Relaxed structures from a DFT study of interstitial K at the coherent twin boundary on (111) in Si (Fd-3m)

They can include metastable forms, forms that only their symmetry keeps from distorting, and reference structures, such as a clean host or a free molecule. Many lattices were held, and may come from another functional. Learned potentials proposed many of the starting structures, and made any amorphous part.

A periodic cell with the fault and a point defect at one site (1 K and 288 Si atoms, charge +1), relaxed in r2SCAN:
289
Lattice="11.54 -6.6626 0 0 13.3252 0 0 0 37.7229" pbc="T T T"
K 1.922 1.111 1.545
Si 9.58 -3.31 2.34
Si 7.726 0.003 2.335
Si 11.519 0.03 2.335
Si 9.599 3.302 2.335
Si 5.802 3.352 2.34
Si 3.863 6.693 2.335
Si 7.656 6.666 2.335
Si 1.921 9.956 2.34
Si 5.783 9.964 2.335
Si 4.03 -0.106 2.418
Si 1.921 3.546 2.417
Si 11.352 6.557 2.417
Si 9.628 -1.1 3.142
Si 7.692 2.207 3.142
Si 11.524 2.23 3.142
Si 5.755 5.562 3.142
Si 3.859 8.892 3.142
Si 7.691 8.869 3.142
Si 11.461 -4.396 3.199
Si 5.903 -1.187 3.194
Si 3.922 2.267 3.199
Si 9.48 5.476 3.194
Si 1.921 5.709 3.194
Si 1.921 12.127 3.2
Si 11.522 -4.431 5.536
Si 5.788 -1.121 5.538
Si 9.614 -1.106 5.5
Si 3.86 2.231 5.537
Si 7.693 2.22 5.5
Si 11.535 2.221 5.5
Si 9.594 5.542 5.538
Si 1.921 5.577 5.538
Si 5.767 5.557 5.5
Si 3.847 8.883 5.5
Si 7.688 8.883 5.5
Si 1.921 12.198 5.537
Si 7.708 -2.229 6.306
Si 11.534 -2.206 6.3
Si 1.921 1.112 6.28
Si 5.781 1.108 6.3
Si 9.614 1.112 6.288
Si 7.674 4.434 6.306
Si 11.528 4.434 6.3
Si 3.847 4.457 6.3
Si 1.921 7.794 6.306
Si 5.768 7.774 6.288
Si 9.601 7.771 6.3
Si 3.854 11.096 6.3
Si 3.849 -2.222 8.649
Si 11.537 -2.213 8.649
Si 1.92 1.112 8.635
Si 5.772 1.109 8.649
Si 9.613 1.112 8.641
Si 3.843 4.45 8.649
Si 11.531 4.441 8.649
Si 5.767 7.775 8.641
Si 9.608 7.771 8.649
Si 7.699 -2.224 8.654
Si 7.681 4.438 8.653
Si 1.92 7.785 8.653
Si 11.537 -6.661 9.425
Si 5.772 -3.332 9.432
Si 9.619 -3.333 9.435
Si 3.844 0.002 9.425
Si 7.695 -0.001 9.432
Si 11.537 0.007 9.432
Si 1.92 3.334 9.425
Si 5.761 3.33 9.435
Si 9.609 3.33 9.432
Si 3.843 6.67 9.432
Si 7.686 6.661 9.432
Si 1.92 10.002 9.435
Si 11.537 -6.66 11.798
Si 5.768 -3.33 11.803
Si 9.615 -3.331 11.805
Si 3.843 0.002 11.797
Si 7.692 0.001 11.802
Si 11.536 0.004 11.802
Si 1.92 3.333 11.797
Si 5.764 3.332 11.805
Si 9.612 3.332 11.802
Si 3.843 6.666 11.802
Si 7.688 6.664 11.802
Si 1.92 9.998 11.805
Si 3.844 -2.218 12.584
Si 7.691 -2.22 12.586
Si 11.538 -2.218 12.584
Si 1.92 1.112 12.582
Si 5.766 1.111 12.584
Si 9.613 1.112 12.587
Si 3.841 4.444 12.584
Si 7.688 4.443 12.586
Si 11.535 4.445 12.584
Si 1.92 7.776 12.586
Si 5.766 7.775 12.587
Si 9.613 7.773 12.584
Si 9.613 -5.55 14.935
Si 3.844 -2.218 14.935
Si 7.69 -2.219 14.936
Si 11.537 -2.218 14.935
Si 1.92 1.113 14.933
Si 5.766 1.112 14.935
Si 9.613 1.113 14.937
Si 3.842 4.445 14.935
Si 7.689 4.444 14.936
Si 11.536 4.445 14.935
Si 1.92 7.776 14.936
Si 5.766 7.776 14.937
Si 7.69 -4.44 15.715
Si 11.536 -4.439 15.714
Si 1.919 -1.108 15.714
Si 5.766 -1.108 15.715
Si 9.613 -1.108 15.715
Si 3.843 2.223 15.714
Si 7.689 2.223 15.715
Si 11.536 2.224 15.715
Si 1.919 5.555 15.715
Si 5.765 5.554 15.715
Si 9.612 5.555 15.715
Si 3.843 8.887 15.715
Si 7.69 -4.439 18.067
Si 11.536 -4.439 18.066
Si 1.919 -1.107 18.066
Si 5.766 -1.107 18.067
Si 9.613 -1.108 18.067
Si 3.843 2.224 18.066
Si 7.689 2.224 18.067
Si 11.536 2.224 18.067
Si 1.919 5.555 18.067
Si 5.766 5.555 18.067
Si 9.613 5.555 18.067
Si 3.843 8.887 18.067
Si 11.536 -6.66 18.847
Si 5.766 -3.328 18.847
Si 9.613 -3.329 18.847
Si 3.842 0.003 18.847
Si 7.689 0.003 18.846
Si 11.536 0.003 18.847
Si 1.919 3.334 18.847
Si 5.766 3.334 18.847
Si 9.613 3.334 18.847
Si 3.842 6.666 18.846
Si 7.689 6.665 18.846
Si 1.919 9.997 18.847
Si 11.536 -6.659 21.199
Si 5.766 -3.328 21.199
Si 9.613 -3.328 21.199
Si 3.843 0.003 21.199
Si 7.689 0.003 21.198
Si 11.536 0.003 21.198
Si 1.92 3.334 21.199
Si 5.766 3.334 21.199
Si 9.613 3.335 21.199
Si 3.843 6.665 21.198
Si 7.69 6.666 21.198
Si 1.92 9.997 21.199
Si 9.613 -5.549 21.979
Si 3.843 -2.218 21.979
Si 7.689 -2.218 21.978
Si 11.536 -2.218 21.979
Si 1.919 1.113 21.98
Si 5.766 1.113 21.979
Si 9.613 1.113 21.977
Si 3.843 4.445 21.979
Si 7.689 4.445 21.979
Si 11.536 4.445 21.979
Si 1.919 7.776 21.979
Si 5.766 7.776 21.977
Si 9.613 -5.549 24.331
Si 3.843 -2.218 24.331
Si 7.69 -2.218 24.33
Si 11.536 -2.218 24.331
Si 1.92 1.113 24.332
Si 5.767 1.113 24.331
Si 9.613 1.113 24.328
Si 3.843 4.445 24.331
Si 7.69 4.445 24.33
Si 11.537 4.445 24.331
Si 1.92 7.776 24.33
Si 5.766 7.776 24.328
Si 7.689 -4.439 25.109
Si 11.536 -4.439 25.112
Si 1.92 -1.108 25.112
Si 5.766 -1.108 25.11
Si 9.613 -1.107 25.109
Si 3.843 2.224 25.112
Si 7.691 2.224 25.109
Si 11.536 2.223 25.109
Si 1.92 5.555 25.11
Si 5.767 5.556 25.109
Si 9.613 5.555 25.11
Si 3.844 8.885 25.109
Si 7.688 -4.439 27.458
Si 11.536 -4.438 27.462
Si 1.92 -1.109 27.462
Si 5.767 -1.108 27.461
Si 9.612 -1.105 27.458
Si 3.844 2.224 27.462
Si 7.693 2.224 27.459
Si 11.536 2.222 27.458
Si 1.92 5.555 27.461
Si 5.768 5.557 27.458
Si 9.613 5.555 27.461
Si 3.845 8.884 27.459
Si 11.536 -6.66 28.245
Si 5.765 -3.328 28.245
Si 9.609 -3.326 28.238
Si 3.844 0.002 28.245
Si 7.689 0.004 28.245
Si 11.536 0.001 28.245
Si 1.92 3.335 28.245
Si 5.771 3.336 28.238
Si 9.615 3.334 28.245
Si 3.844 6.664 28.245
Si 7.691 6.666 28.245
Si 1.92 9.992 28.238
Si 5.764 -3.329 30.616
Si 9.603 -3.323 30.606
Si 3.846 0.001 30.617
Si 7.689 0.005 30.616
Si 11.535 0 30.616
Si 1.92 3.337 30.617
Si 5.778 3.34 30.606
Si 9.617 3.334 30.616
Si 3.845 6.663 30.616
Si 7.692 6.668 30.616
Si 11.534 6.664 30.617
Si 1.92 9.984 30.606
Si 7.686 -4.437 31.401
Si 11.525 -4.432 31.382
Si 5.769 -1.109 31.405
Si 9.61 -1.106 31.401
Si 3.856 2.231 31.382
Si 7.695 2.226 31.401
Si 11.537 2.219 31.401
Si 1.92 5.557 31.405
Si 5.771 5.557 31.401
Si 9.612 5.554 31.405
Si 3.844 8.881 31.401
Si 1.92 12.203 31.382
Si 11.508 -4.423 33.727
Si 3.873 2.239 33.727
Si 1.921 12.184 33.727
Si 7.683 -4.436 33.752
Si 5.772 -1.111 33.758
Si 9.607 -1.104 33.752
Si 7.698 2.227 33.752
Si 11.537 2.214 33.752
Si 1.921 5.559 33.757
Si 5.774 5.558 33.752
Si 9.61 5.552 33.757
Si 3.844 8.877 33.752
Si 1.921 1.112 34.381
Si 7.693 -2.22 34.548
Si 11.531 -2.209 34.531
Si 5.78 1.113 34.531
Si 9.614 1.112 34.546
Si 7.689 4.443 34.548
Si 11.532 4.433 34.531
Si 3.851 4.454 34.531
Si 1.921 7.777 34.548
Si 5.767 7.775 34.546
Si 9.602 7.775 34.531
Si 3.85 11.096 34.531
Si 1.921 1.112 36.68
Si 7.698 -2.223 36.906
Si 11.513 -2.186 36.885
Si 5.809 1.117 36.885
Si 9.614 1.112 36.905
Si 7.683 4.439 36.906
Si 11.521 4.405 36.885
Si 3.869 4.477 36.885
Si 1.921 7.783 36.906
Si 5.768 7.775 36.905
Si 9.573 7.779 36.885
Si 3.861 11.068 36.885
Si 3.927 -0.046 37.633
Si 1.921 3.428 37.633
Si 11.455 6.617 37.633
Si 5.785 -3.34 37.699
Si 9.619 -3.332 37.701
Si 7.708 -0.008 37.699
Si 11.537 0.021 37.699
Si 5.763 3.33 37.702
Si 9.598 3.323 37.699
Si 3.845 6.684 37.699
Si 7.674 6.655 37.699
Si 1.921 10.001 37.702

A periodic cell with the fault and a point defect at one site (1 K and 288 Si atoms, charge +1), relaxed in r2SCAN:
289
Lattice="11.54 -6.6626 0 0 13.3252 0 0 0 37.7229" pbc="T T T"
Si 5.753 -3.321 2.296
Si 9.607 -3.321 2.302
Si 0 0.001 2.322
Si 3.86 0.005 2.302
Si 7.693 0.001 2.315
Si 1.933 3.341 2.303
Si 5.787 3.342 2.296
Si 9.613 3.319 2.303
Si 0 6.643 2.296
Si 3.847 6.663 2.315
Si 7.68 6.667 2.303
Si 1.926 9.981 2.302
Si 7.673 -4.429 3.065
Si 1.939 -1.119 3.066
Si 5.773 -1.108 3.104
Si 9.614 -1.109 3.104
Si 0 2.24 3.066
Si 3.867 2.233 3.065
Si 7.694 2.219 3.104
Si 9.601 5.544 3.066
Si 1.926 5.554 3.104
Si 5.768 5.555 3.104
Si 0 8.861 3.065
Si 3.846 8.881 3.104
Si 7.559 -4.364 5.41
Si 2 -1.154 5.403
Si 0 2.309 5.403
Si 3.98 2.299 5.409
Si 9.54 5.508 5.404
Si 0 8.729 5.409
Si 5.77 -1.095 5.461
Si 9.603 -1.118 5.461
Si 7.706 2.213 5.461
Si 1.936 5.545 5.461
Si 5.769 5.568 5.461
Si 3.833 8.876 5.461
Si 9.432 -5.446 6.184
Si 2.108 1.217 6.183
Si -0.001 10.892 6.183
Si 3.88 -2.24 6.264
Si 7.677 -2.19 6.267
Si 5.804 1.109 6.267
Si 9.598 1.082 6.267
Si 7.66 4.423 6.264
Si 0 4.481 6.264
Si 3.862 4.473 6.267
Si 1.942 7.745 6.267
Si 5.735 7.772 6.267
K 0.001 0.001 7.063
Si 3.84 -2.217 8.623
Si 7.675 -2.21 8.624
Si 5.788 1.121 8.624
Si 9.616 1.089 8.624
Si -0.001 4.435 8.623
Si 7.698 4.445 8.623
Si 3.864 4.452 8.624
Si 1.923 7.752 8.624
Si 5.751 7.783 8.624
Si 9.531 -5.504 8.688
Si 2.008 1.16 8.689
Si -0.001 11.006 8.688
Si 5.761 -3.326 9.42
Si 9.597 -3.293 9.441
Si 3.889 -0.003 9.441
Si 7.693 0 9.42
Si 5.778 3.336 9.42
Si 9.592 3.296 9.441
Si 1.942 3.37 9.441
Si 0 6.653 9.42
Si 3.846 6.663 9.42
Si 7.65 6.66 9.441
Si 1.946 9.959 9.441
Si -0.001 0 9.651
Si 5.771 -3.332 11.797
Si 9.615 -3.32 11.814
Si 3.857 -0.005 11.814
Si 7.693 0 11.797
Si 1.924 3.343 11.814
Si 5.768 3.33 11.797
Si 9.607 3.324 11.814
Si -0.001 6.664 11.797
Si 3.846 6.663 11.797
Si 7.682 6.658 11.814
Si 1.932 9.987 11.814
Si -0.001 0 11.963
Si 9.588 -5.536 12.622
Si 3.852 -2.225 12.598
Si 7.687 -2.217 12.593
Si 1.95 1.126 12.621
Si 5.775 1.113 12.593
Si 9.615 1.104 12.593
Si -0.001 4.449 12.598
Si 3.851 4.445 12.593
Si 7.686 4.438 12.598
Si 1.923 7.767 12.593
Si 5.763 7.775 12.593
Si -0.001 11.072 12.622
Si 3.848 -2.222 14.949
Si 7.69 -2.219 14.946
Si 5.773 1.112 14.946
Si 9.616 1.107 14.946
Si 0 4.444 14.949
Si 3.849 4.444 14.946
Si 7.691 4.44 14.949
Si 1.923 7.769 14.946
Si 5.766 7.775 14.946
Si 9.604 -5.545 14.967
Si 1.935 1.117 14.967
Si 0 11.09 14.967
Si 7.682 -4.436 15.738
Si 1.925 -1.112 15.73
Si 5.769 -1.108 15.729
Si 9.614 -1.112 15.729
Si -0.001 2.223 15.73
Si 3.857 2.227 15.738
Si 7.695 2.22 15.729
Si 1.925 5.551 15.729
Si 5.77 5.554 15.729
Si 9.614 5.551 15.73
Si -0.001 8.871 15.738
Si 3.844 8.882 15.729
Si 7.688 -4.439 18.088
Si 1.924 -1.111 18.082
Si 5.77 -1.109 18.082
Si 9.616 -1.111 18.082
Si 0 2.222 18.082
Si 3.851 2.224 18.088
Si 7.694 2.22 18.082
Si 1.924 5.552 18.082
Si 5.77 5.553 18.082
Si 9.616 5.552 18.082
Si 0 8.878 18.088
Si 3.845 8.883 18.082
Si 5.766 -3.329 18.866
Si 9.615 -3.331 18.863
Si 0 0 18.861
Si 3.847 0.001 18.863
Si 7.693 0 18.863
Si 1.924 3.331 18.863
Si 5.773 3.333 18.866
Si 9.617 3.33 18.863
Si 0 6.658 18.866
Si 3.846 6.663 18.863
Si 7.692 6.663 18.863
Si 1.923 9.993 18.863
Si 5.768 -3.33 21.218
Si 9.616 -3.331 21.216
Si 0 0 21.214
Si 3.847 0 21.216
Si 7.693 0 21.215
Si 1.923 3.332 21.216
Si 5.772 3.332 21.217
Si 9.617 3.331 21.216
Si 0 6.661 21.217
Si 3.847 6.663 21.215
Si 7.693 6.663 21.216
Si 1.923 9.994 21.216
Si 9.617 -5.552 21.995
Si 3.845 -2.22 21.997
Si 7.693 -2.221 21.996
Si 1.923 1.11 21.995
Si 5.77 1.111 21.996
Si 9.617 1.11 21.996
Si 0 4.441 21.997
Si 3.847 4.442 21.996
Si 7.694 4.442 21.997
Si 1.923 7.773 21.996
Si 5.77 7.773 21.996
Si 0 11.105 21.995
Si 9.617 -5.552 24.347
Si 3.846 -2.22 24.349
Si 7.693 -2.22 24.348
Si 1.923 1.111 24.347
Si 5.77 1.111 24.348
Si 9.617 1.111 24.348
Si 0 4.442 24.349
Si 3.847 4.442 24.348
Si 7.694 4.442 24.349
Si 1.924 7.773 24.348
Si 5.77 7.773 24.348
Si 0 11.105 24.347
Si 7.693 -4.441 25.127
Si 1.923 -1.11 25.127
Si 5.77 -1.11 25.127
Si 9.617 -1.11 25.127
Si 0 2.221 25.127
Si 3.847 2.221 25.127
Si 7.693 2.221 25.127
Si 1.923 5.552 25.127
Si 5.77 5.553 25.127
Si 9.617 5.553 25.127
Si 0 8.884 25.127
Si 3.847 8.884 25.127
Si 7.694 -4.441 27.477
Si 1.924 -1.11 27.477
Si 5.77 -1.11 27.477
Si 9.617 -1.11 27.478
Si 0 2.221 27.477
Si 3.847 2.222 27.477
Si 7.694 2.222 27.478
Si 1.924 5.553 27.478
Si 5.771 5.553 27.478
Si 9.617 5.553 27.477
Si 0 8.884 27.477
Si 3.847 8.884 27.478
Si 5.77 -3.331 28.261
Si 9.617 -3.331 28.261
Si 0 0.001 28.26
Si 3.847 0.001 28.261
Si 7.694 0.001 28.26
Si 1.924 3.332 28.261
Si 5.77 3.332 28.261
Si 9.617 3.332 28.261
Si 0 6.663 28.261
Si 3.847 6.663 28.261
Si 7.694 6.663 28.261
Si 1.923 9.995 28.261
Si 5.771 -3.331 30.632
Si 9.617 -3.331 30.632
Si 0 0.001 30.63
Si 3.846 0.001 30.632
Si 7.694 0.001 30.631
Si 1.924 3.331 30.632
Si 5.77 3.332 30.632
Si 9.618 3.332 30.632
Si 0 6.664 30.632
Si 3.847 6.663 30.631
Si 7.694 6.664 30.632
Si 1.923 9.995 30.632
Si 7.694 -4.441 31.416
Si 1.923 -1.109 31.414
Si 5.77 -1.109 31.414
Si 9.617 -1.11 31.414
Si 0.001 2.22 31.414
Si 3.847 2.222 31.416
Si 7.694 2.222 31.414
Si 1.924 5.552 31.414
Si 5.771 5.553 31.414
Si 9.618 5.554 31.414
Si 0.001 8.885 31.416
Si 3.847 8.884 31.414
Si 7.694 -4.441 33.767
Si 1.922 -1.108 33.764
Si 5.769 -1.109 33.763
Si 9.617 -1.111 33.764
Si 0 2.219 33.764
Si 3.847 2.222 33.767
Si 7.695 2.222 33.763
Si 1.924 5.552 33.763
Si 5.771 5.554 33.763
Si 9.619 5.554 33.764
Si 0 8.884 33.767
Si 3.846 8.885 33.764
Si 9.618 -5.552 34.548
Si 3.845 -2.218 34.541
Si 7.692 -2.219 34.543
Si 1.923 1.111 34.548
Si 5.772 1.112 34.543
Si 9.617 1.109 34.543
Si 0.001 4.44 34.541
Si 3.849 4.444 34.543
Si 7.696 4.444 34.541
Si 1.924 7.772 34.543
Si 5.769 7.775 34.543
Si 0.001 11.106 34.548
Si 9.617 -5.551 36.902
Si 3.842 -2.217 36.891
Si 7.689 -2.217 36.895
Si 1.924 1.111 36.902
Si 5.775 1.114 36.895
Si 9.617 1.106 36.895
Si 0 4.436 36.891
Si 3.852 4.445 36.895
Si 7.699 4.446 36.891
Si 1.924 7.769 36.895
Si 5.766 7.776 36.895
Si 0 11.105 36.901
Si 5.762 -3.326 37.67
Si 9.612 -3.328 37.674
Si 0 0.001 37.688
Si 3.852 0.004 37.674
Si 7.694 0.001 37.683
Si 1.929 3.335 37.674
Si 5.779 3.337 37.669
Si 9.617 3.326 37.674
Si 0 6.654 37.67
Si 3.847 6.663 37.683
Si 7.689 6.667 37.674
Si 1.923 9.989 37.674

A periodic cell with the fault and a point defect at one site (1 K and 288 Si atoms, charge +1), relaxed in r2SCAN:
289
Lattice="11.54 -6.6626 0 0 13.3252 0 0 0 37.7229" pbc="T T T"
Si 5.777 -3.335 0.014
Si 9.613 -3.329 0.007
Si 3.875 -0.016 0.038
Si 7.701 -0.004 0.014
Si 5.774 3.334 0.007
Si 9.61 3.327 0.014
Si 1.924 3.365 0.038
Si 11.512 6.647 0.038
Si 0 6.671 0.014
Si 3.847 6.671 0.014
Si 7.687 6.659 0.014
Si 1.924 9.99 0.007
Si 5.774 -3.333 2.367
Si 9.615 -3.33 2.362
Si 3.859 -0.007 2.385
Si 7.697 -0.002 2.367
Si 1.924 3.345 2.385
Si 5.772 3.332 2.362
Si 9.613 3.329 2.367
Si 0 6.667 2.367
Si 3.847 6.667 2.367
Si 7.69 6.661 2.367
Si 11.528 6.656 2.385
Si 1.924 9.992 2.362
Si 7.696 -4.444 3.148
Si 11.538 -4.44 3.147
Si 9.62 -1.111 3.148
Si 3.85 2.223 3.147
Si 7.692 2.219 3.148
Si 5.768 5.552 3.148
Si 0 8.886 3.148
Si 3.848 8.886 3.148
Si 1.924 12.212 3.147
Si 5.781 -1.116 3.158
Si 9.607 5.546 3.158
Si 1.924 5.564 3.158
Si 7.695 -4.443 5.501
Si 1.924 -1.112 5.5
Si 5.775 -1.113 5.508
Si 9.618 -1.111 5.501
Si -0.001 2.221 5.5
Si 3.848 2.221 5.5
Si 7.693 2.22 5.501
Si 9.613 5.55 5.508
Si 1.924 5.557 5.508
Si 5.769 5.552 5.501
Si 0 8.885 5.501
Si 3.847 8.885 5.501
Si 9.617 -5.553 6.282
Si 3.848 -2.221 6.282
Si 7.697 -2.223 6.284
Si 1.924 1.11 6.278
Si 5.771 1.11 6.282
Si 9.617 1.11 6.28
Si 0.001 4.442 6.282
Si 3.847 4.442 6.282
Si 7.69 4.44 6.284
Si 1.924 7.777 6.284
Si 5.771 7.773 6.28
Si 0 11.105 6.282
Si 9.617 -5.552 8.632
Si 3.847 -2.221 8.632
Si 7.695 -2.222 8.634
Si 1.924 1.11 8.629
Si 5.77 1.11 8.632
Si 9.617 1.11 8.63
Si 0 4.441 8.632
Si 3.847 4.441 8.632
Si 7.692 4.44 8.634
Si 1.924 7.775 8.634
Si 5.77 7.773 8.63
Si 0 11.104 8.632
Si 5.771 -3.332 9.415
Si 9.618 -3.332 9.417
Si 0.001 0 9.415
Si 3.847 0 9.414
Si 7.694 0 9.415
Si 1.924 3.331 9.414
Si 5.769 3.331 9.417
Si 9.617 3.331 9.415
Si 0 6.663 9.415
Si 3.847 6.663 9.415
Si 7.693 6.662 9.415
Si 1.924 9.995 9.417
Si 5.77 -3.331 11.786
Si 9.617 -3.332 11.787
Si 0.001 0 11.786
Si 3.847 0 11.786
Si 7.694 0 11.786
Si 1.924 3.331 11.786
Si 5.77 3.331 11.787
Si 9.617 3.331 11.786
Si 0 6.662 11.786
Si 3.847 6.662 11.786
Si 7.694 6.663 11.786
Si 1.924 9.994 11.787
Si 9.617 -5.553 12.57
Si 3.847 -2.221 12.569
Si 7.693 -2.221 12.569
Si 1.924 1.11 12.569
Si 5.77 1.11 12.57
Si 9.617 1.11 12.569
Si 0 4.441 12.57
Si 3.847 4.442 12.57
Si 7.694 4.442 12.569
Si 1.924 7.773 12.569
Si 5.77 7.773 12.569
Si 0 11.104 12.57
Si 9.617 -5.552 14.92
Si 3.847 -2.221 14.92
Si 7.693 -2.221 14.92
Si 1.924 1.111 14.919
Si 5.77 1.111 14.92
Si 9.617 1.111 14.92
Si 0.001 4.442 14.92
Si 3.847 4.442 14.92
Si 7.694 4.442 14.92
Si 1.924 7.773 14.92
Si 5.77 7.773 14.92
Si 0.001 11.105 14.92
Si 7.694 -4.442 15.699
Si 1.924 -1.11 15.699
Si 5.77 -1.11 15.699
Si 9.617 -1.111 15.699
Si 0.001 2.221 15.699
Si 3.847 2.221 15.699
Si 7.694 2.221 15.699
Si 1.924 5.551 15.699
Si 5.77 5.552 15.699
Si 9.618 5.553 15.699
Si 0 8.883 15.699
Si 3.847 8.883 15.699
Si 7.694 -4.441 18.051
Si 1.924 -1.109 18.051
Si 5.769 -1.11 18.051
Si 9.617 -1.11 18.051
Si 0.001 2.221 18.051
Si 3.846 2.221 18.051
Si 7.694 2.221 18.051
Si 1.924 5.551 18.051
Si 5.771 5.552 18.051
Si 9.618 5.553 18.051
Si 0.001 8.884 18.051
Si 3.847 8.884 18.051
Si 5.77 -3.33 18.83
Si 9.618 -3.332 18.83
Si 0.001 0.001 18.834
Si 3.846 0 18.834
Si 7.693 0 18.83
Si 1.924 3.331 18.834
Si 5.769 3.331 18.83
Si 9.617 3.332 18.83
Si 0.001 6.662 18.83
Si 3.847 6.662 18.83
Si 7.695 6.663 18.83
Si 1.924 9.995 18.83
Si 5.77 -3.33 21.182
Si 9.619 -3.332 21.182
Si 0.001 0.001 21.187
Si 3.846 0.001 21.187
Si 7.693 0 21.182
Si 1.924 3.33 21.187
Si 5.769 3.331 21.182
Si 9.617 3.333 21.182
Si 0.001 6.662 21.181
Si 3.846 6.662 21.182
Si 7.695 6.663 21.182
Si 1.924 9.996 21.182
Si 9.617 -5.552 21.966
Si 3.847 -2.221 21.966
Si 7.696 -2.222 21.96
Si 1.924 1.111 21.973
Si 5.77 1.111 21.966
Si 9.617 1.111 21.956
Si 0 4.442 21.966
Si 3.847 4.442 21.966
Si 7.692 4.441 21.96
Si 1.924 7.775 21.96
Si 5.77 7.773 21.956
Si 0 11.105 21.966
Si 9.616 -5.553 24.319
Si 3.848 -2.221 24.319
Si 7.698 -2.223 24.31
Si 1.924 1.111 24.329
Si 5.772 1.11 24.319
Si 9.617 1.111 24.305
Si 0 4.444 24.319
Si 3.847 4.444 24.319
Si 7.69 4.44 24.31
Si 1.924 7.778 24.31
Si 5.77 7.773 24.305
Si -0.001 11.104 24.319
Si 11.537 -4.439 25.104
Si 5.777 -1.114 25.09
Si 9.616 -1.105 25.092
Si 3.851 2.223 25.104
Si 7.698 2.219 25.092
Si 11.536 2.218 25.092
Si 9.61 5.548 25.09
Si 1.924 5.561 25.09
Si 5.771 5.557 25.092
Si 3.851 8.881 25.092
Si 7.689 8.882 25.092
Si 1.924 12.211 25.104
Si 5.784 -1.118 27.438
Si 9.614 -1.098 27.442
Si 7.706 2.218 27.442
Si 11.532 2.212 27.442
Si 9.604 5.545 27.438
Si 1.924 5.568 27.438
Si 5.774 5.565 27.442
Si 3.856 8.875 27.442
Si 7.682 8.881 27.442
Si 11.533 -4.437 27.458
Si 3.855 2.226 27.458
Si 1.924 12.206 27.458
Si 9.595 -3.318 28.211
Si 3.864 -0.01 28.21
Si 7.693 0.004 28.244
Si 11.537 -0.002 28.244
Si 5.792 3.344 28.211
Si 9.62 3.33 28.244
Si 1.924 3.351 28.211
Si 3.85 6.661 28.244
Si 7.694 6.667 28.244
Si 11.523 6.653 28.21
Si 1.924 9.969 28.211
Si 5.767 9.993 28.244
Si 9.48 -3.252 30.573
Si 3.925 -0.045 30.566
Si 7.694 0.017 30.621
Si 11.525 -0.007 30.62
Si 9.631 3.322 30.621
Si 1.923 3.421 30.567
Si 5.907 3.411 30.573
Si 11.463 6.618 30.566
Si 3.862 6.655 30.621
Si 7.693 6.68 30.621
Si 1.924 9.835 30.573
Si 5.756 9.985 30.62
Si 11.351 -4.331 31.354
Si 5.806 -1.131 31.425
Si 9.601 -1.078 31.433
Si 7.73 2.219 31.433
Si 11.521 2.191 31.433
Si 4.037 2.331 31.354
Si 9.582 5.532 31.426
Si 1.924 5.593 31.425
Si 5.787 5.585 31.433
Si 3.867 8.854 31.433
Si 7.658 8.882 31.433
Si 1.923 11.996 31.354
K 1.924 1.11 32.212
Si 7.676 -4.432 33.79
Si 5.766 -1.108 33.785
Si 9.6 -1.099 33.79
Si 7.711 2.231 33.79
Si 1.924 5.548 33.785
Si 5.787 5.563 33.79
Si 9.621 5.555 33.785
Si -0.001 8.863 33.79
Si 3.848 8.864 33.79
Si 11.458 -4.393 33.854
Si 3.93 2.269 33.854
Si 1.923 12.119 33.854
Si 7.686 -2.216 34.582
Si 11.524 -2.182 34.602
Si 5.812 1.106 34.602
Si 9.617 1.111 34.584
Si 7.701 4.447 34.582
Si 11.515 4.409 34.602
Si 3.864 4.481 34.602
Si 1.924 7.765 34.582
Si 5.771 7.774 34.584
Si 9.576 7.769 34.602
Si 3.872 11.071 34.602
Si 1.924 1.111 34.803
Si 7.692 -2.22 36.94
Si 9.617 1.111 36.942
Si 7.695 4.443 36.94
Si 1.924 7.771 36.94
Si 5.77 7.773 36.942
Si 11.535 -2.21 36.956
Si 5.782 1.11 36.956
Si 11.533 4.432 36.956
Si 3.852 4.453 36.956
Si 9.605 7.773 36.956
Si 3.854 11.094 36.956
Si 1.923 1.111 37.104
